Relaxed structures from a DFT study of Pd on S's site in free-standing monolayer 2H-MoS2

They can include metastable forms and reference structures, such as a clean host or a free molecule. Learned potentials proposed many of the starting structures, and made any amorphous part.

A slab (Mo36PdS71), relaxed in rev-vdW-DF2:
108
Lattice="19.0201 0 0 -9.5101 16.4719 0 0 0 19" pbc="T T F"
S 0 1.83 7.759
S 3.18 1.84 7.758
S 6.344 1.834 7.809
S 9.51 1.833 7.82
S 12.677 1.834 7.809
S 15.842 1.84 7.759
S -1.598 4.578 7.758
S 1.597 4.579 7.758
S 4.76 4.579 7.808
S 7.927 4.577 7.822
S 11.093 4.577 7.822
S 14.26 4.578 7.808
S -3.175 7.322 7.808
S 0 7.328 7.797
S 3.175 7.322 7.809
S 6.342 7.322 7.822
S 9.51 7.321 7.827
S 12.678 7.321 7.822
S -4.758 10.065 7.82
S -1.587 10.068 7.812
S 1.587 10.068 7.812
S 4.757 10.065 7.82
S 7.925 10.064 7.823
S 11.094 10.064 7.823
S -6.342 12.806 7.809
S -3.17 12.809 7.813
S 0 12.812 7.814
S 3.17 12.809 7.813
S 6.341 12.806 7.809
S 9.51 12.805 7.808
S -7.929 15.544 7.759
S 7.929 15.544 7.759
S -4.749 15.553 7.797
S -1.583 15.558 7.813
S 1.583 15.558 7.813
S 4.749 15.553 7.798
Mo 0 0.005 9.3
Mo 3.153 0.01 9.337
Mo 15.867 0.01 9.338
Mo -1.58 2.743 9.302
Mo 1.581 2.743 9.3
Mo 0 5.471 9.337
Mo 6.336 0.003 9.373
Mo 9.51 0 9.383
Mo 12.684 0.003 9.374
Mo 4.746 2.744 9.366
Mo 7.922 2.745 9.387
Mo 11.099 2.745 9.387
Mo 14.275 2.744 9.366
Mo -3.164 5.483 9.366
Mo 3.163 5.483 9.365
Mo 6.337 5.489 9.387
Mo 9.51 5.49 9.393
Mo 12.683 5.489 9.387
Mo -4.753 8.233 9.386
Mo -1.585 8.231 9.373
Mo 1.585 8.231 9.373
Mo 4.753 8.233 9.387
Mo 7.924 8.236 9.393
Mo 11.096 8.236 9.393
Mo -6.341 10.984 9.387
Mo -3.17 10.981 9.383
Mo 0 10.979 9.38
Mo 3.17 10.981 9.383
Mo 6.341 10.984 9.387
Mo 9.51 10.984 9.387
Mo -7.929 13.736 9.366
Mo -4.759 13.729 9.374
Mo -1.587 13.727 9.381
Mo 1.586 13.728 9.381
Mo 4.759 13.729 9.374
Mo 7.928 13.736 9.366
S 3.104 1.827 10.902
S 6.322 1.829 10.944
S 12.698 1.829 10.944
S 15.917 1.827 10.903
S -1.549 4.52 10.902
S 1.549 4.519 10.901
S 4.741 4.568 10.942
S 14.279 4.568 10.942
S -3.16 7.306 10.944
S 0 7.295 10.925
S 3.16 7.306 10.944
S -1.583 10.059 10.946
S 1.583 10.059 10.946
S -6.348 12.827 10.944
S -3.175 12.816 10.947
S 0 12.811 10.948
S 3.175 12.816 10.947
S 6.348 12.827 10.944
S 9.51 12.827 10.942
S -7.956 15.616 10.902
S -4.778 15.57 10.926
S -1.592 15.559 10.947
S 1.591 15.559 10.947
S 4.778 15.57 10.926
S 7.956 15.616 10.902
S 9.51 1.829 10.953
S 7.92 4.573 10.957
S 11.1 4.573 10.957
S 6.335 7.318 10.957
S 9.51 7.321 10.961
S 12.685 7.318 10.957
S -4.753 10.067 10.953
S 4.753 10.067 10.954
S 7.925 10.071 10.958
S 11.095 10.071 10.958
Pd 0.005 1.828 11.242

A slab (Mo36PdS71, charge -1, net moment 1 μB), relaxed in rev-vdW-DF2:
108
Lattice="19.0201 0 0 -9.5101 16.4719 0 0 0 19" pbc="T T F"
S 0 1.838 7.775
S 3.204 1.828 7.759
S 6.354 1.827 7.815
S 9.51 1.829 7.828
S 12.665 1.828 7.814
S 15.815 1.828 7.758
S -1.594 4.588 7.772
S 1.593 4.584 7.774
S 4.763 4.578 7.818
S 7.928 4.578 7.833
S 11.091 4.578 7.832
S 14.255 4.58 7.816
S -3.176 7.324 7.822
S 0 7.327 7.811
S 3.175 7.322 7.824
S 6.343 7.326 7.837
S 9.509 7.327 7.842
S 12.676 7.327 7.836
S -4.758 10.067 7.836
S -1.586 10.066 7.828
S 1.587 10.066 7.829
S 4.758 10.067 7.837
S 7.927 10.072 7.841
S 11.093 10.072 7.841
S -6.34 12.812 7.826
S -3.167 12.806 7.826
S 0.001 12.806 7.827
S 3.168 12.806 7.827
S 6.342 12.812 7.827
S 9.51 12.817 7.83
S -4.74 15.547 7.806
S 4.741 15.547 7.806
S -7.924 15.551 7.778
S -1.579 15.551 7.822
S 1.58 15.551 7.822
S 7.926 15.553 7.779
Mo 0.005 0.015 9.326
Mo 1.621 2.725 9.296
Mo 17.398 2.731 9.292
Mo 3.172 0.009 9.351
Mo 12.677 -0.002 9.382
Mo 15.849 0.011 9.351
Mo 4.759 2.734 9.369
Mo 7.926 2.742 9.395
Mo 11.094 2.743 9.395
Mo 14.261 2.736 9.367
Mo -3.166 5.482 9.373
Mo -0.001 5.478 9.354
Mo 3.165 5.48 9.375
Mo 6.339 5.489 9.396
Mo 9.51 5.492 9.403
Mo 12.68 5.49 9.394
Mo -4.753 8.235 9.4
Mo -1.583 8.231 9.388
Mo 1.583 8.231 9.389
Mo 4.753 8.234 9.401
Mo 7.924 8.241 9.408
Mo 11.095 8.241 9.408
Mo -6.34 10.989 9.403
Mo -3.169 10.981 9.398
Mo 0 10.977 9.396
Mo 3.169 10.981 9.399
Mo 6.341 10.989 9.404
Mo 9.51 10.994 9.405
Mo -7.924 13.744 9.384
Mo -4.751 13.728 9.387
Mo -1.584 13.723 9.393
Mo 1.585 13.723 9.393
Mo 4.752 13.729 9.388
Mo 7.926 13.745 9.385
Mo -3.166 16.47 9.382
Mo 0 16.469 9.393
S 3.121 1.821 10.922
S 15.9 1.825 10.92
S -1.557 4.503 10.904
S 1.554 4.501 10.904
S 4.743 4.56 10.946
S 14.277 4.561 10.944
S 0 7.294 10.942
S -7.944 15.63 10.924
S -4.766 15.567 10.938
S 4.768 15.568 10.939
S 7.949 15.632 10.921
S 6.329 1.825 10.953
S 9.51 1.825 10.962
S 12.692 1.826 10.952
S 7.921 4.571 10.965
S 11.099 4.572 10.965
S -3.159 7.303 10.955
S 3.159 7.302 10.957
S 6.335 7.317 10.969
S 9.51 7.322 10.973
S 12.685 7.317 10.968
S -4.753 10.067 10.968
S -1.583 10.057 10.962
S 1.584 10.057 10.962
S 4.753 10.067 10.969
S 7.925 10.077 10.973
S 11.096 10.077 10.973
S -6.343 12.833 10.959
S -3.171 12.814 10.961
S 0 12.809 10.962
S 3.172 12.815 10.962
S 6.345 12.834 10.96
S 9.511 12.84 10.959
S -1.588 15.556 10.957
S 1.589 15.557 10.957
Pd 0.001 1.832 11.242
